Relaxed surfaces of HfNbAl2Mn4 (P4/mmm)

Miller indices refer to the conventional cell with roughly a = 4.3 Å, c = 6.1 Å. A slab's termination, or an adsorbate's site, needn't be the most stable one. Unless it was free, the lattice is the bulk crystal's, which may come from another functional.

A (001) slab (4 Al, 2 Hf, 8 Mn and 2 Nb atoms, net moment 23.5 μB), relaxed in r2SCAN with the first 8 atoms held:
16
Lattice="4.3867 0 0 0 4.3867 0 0 0 26.0518" pbc="T T F"
Mn 2.193 0 10.529
Mn 0 2.193 10.529
Hf 0 0 12.194
Al 2.193 2.193 12.194
Mn 2.193 0 13.858
Mn 0 2.193 13.858
Al 0 0 15.373
Nb 2.193 2.193 15.373
Mn 2.193 0 7.371
Mn 0 2.193 7.371
Al 0 0 9.008
Nb 2.193 2.193 8.989
Mn 2.193 0 16.921
Mn 0 2.193 16.921
Al 2.193 2.193 18.398
Hf 0 0 18.591

A (100) slab (6 Al, 3 Hf, 12 Mn and 3 Nb atoms, net moment 33.4 μB), relaxed in r2SCAN with the first 8 atoms held:
24
Lattice="4.3867 0 0 0 6.3581 0 0 0 25.9667" pbc="T T F"
Hf 0 0 11.887
Mn 2.193 1.664 11.887
Al 0 3.179 11.887
Mn 2.193 4.694 11.887
Al 2.193 0 14.08
Mn 0 1.664 14.08
Nb 2.193 3.179 14.08
Mn 0 4.694 14.08
Hf 0 0 7.434
Mn 2.193 1.653 7.611
Al 0 3.179 7.581
Mn 2.193 4.705 7.611
Al 2.193 0 9.722
Mn 0 1.576 9.658
Nb 2.193 3.179 9.715
Mn 0 4.782 9.658
Hf 0 0 16.256
Mn 2.193 1.731 16.308
Al 0 3.179 16.272
Mn 2.193 4.628 16.308
Al 2.193 0 18.321
Mn 0 1.608 18.471
Nb 2.193 3.179 18.458
Mn 0 4.75 18.471

A (110) slab (8 Al, 4 Hf, 16 Mn and 4 Nb atoms, net moment 46.2 μB), relaxed in r2SCAN with the first 16 atoms held:
32
Lattice="6.3581 0 0 0 6.2037 0 0 0 25.8565" pbc="T T F"
Al 0 0 10.602
Nb 3.179 0 10.602
Hf 0 3.102 10.602
Al 3.179 3.102 10.602
Mn 1.664 1.551 12.153
Mn 4.694 1.551 12.153
Mn 1.664 4.653 12.153
Mn 4.694 4.653 12.153
Hf 0 0 13.704
Al 3.179 0 13.704
Al 0 3.102 13.704
Nb 3.179 3.102 13.704
Mn 1.664 1.551 15.255
Mn 4.694 1.551 15.255
Mn 1.664 4.653 15.255
Mn 4.694 4.653 15.255
Hf 0 0 7.435
Al 3.179 0 7.521
Nb 3.179 3.102 7.486
Al 0 3.102 7.604
Mn 1.68 1.534 9.011
Mn 4.679 1.534 9.011
Mn 1.68 4.669 9.011
Mn 4.679 4.669 9.011
Al 0 0 16.77
Nb 3.179 0 16.825
Hf 0 3.102 16.77
Al 3.179 3.102 16.829
Mn 1.593 1.53 18.433
Mn 4.765 1.53 18.433
Mn 1.593 4.674 18.433
Mn 4.765 4.674 18.433

A (112) slab (10 Al, 5 Hf, 20 Mn and 5 Nb atoms, net moment 56.4 μB), relaxed in r2SCAN:
40
Lattice="6.2037 0 0 0 8.8832 0 0 0 23.9852" pbc="T T F"
Nb 0 0.108 7.537
Hf 0 4.585 7.5
Al 3.102 0.138 7.639
Mn 1.556 2.312 7.554
Mn 4.648 2.312 7.554
Mn 1.591 6.822 7.603
Mn 4.612 6.822 7.603
Al 3.102 4.569 7.7
Mn 1.46 0.129 9.676
Mn 4.744 0.129 9.676
Al 0 2.417 9.81
Hf 3.102 2.375 9.802
Mn 1.478 4.651 9.788
Mn 4.725 4.651 9.788
Al 0 6.818 9.764
Nb 3.102 6.835 9.762
Mn 1.549 6.827 11.922
Mn 4.654 6.827 11.922
Hf 0 0.218 11.993
Al 3.102 0.218 11.993
Nb 0 4.66 11.993
Al 3.102 4.66 11.993
Mn 1.549 2.493 12.063
Mn 4.654 2.493 12.063
Al 0 2.502 14.221
Nb 3.102 2.485 14.223
Mn 1.478 4.669 14.197
Mn 4.725 4.669 14.197
Al 0 6.903 14.175
Hf 3.102 6.944 14.183
Mn 1.46 0.308 14.31
Mn 4.744 0.308 14.31
Al 3.102 0.298 16.347
Al 3.102 4.751 16.285
Nb 0 0.329 16.448
Mn 1.591 2.498 16.382
Mn 4.612 2.498 16.382
Mn 1.556 7.008 16.431
Mn 4.648 7.008 16.431
Hf 0 4.735 16.485
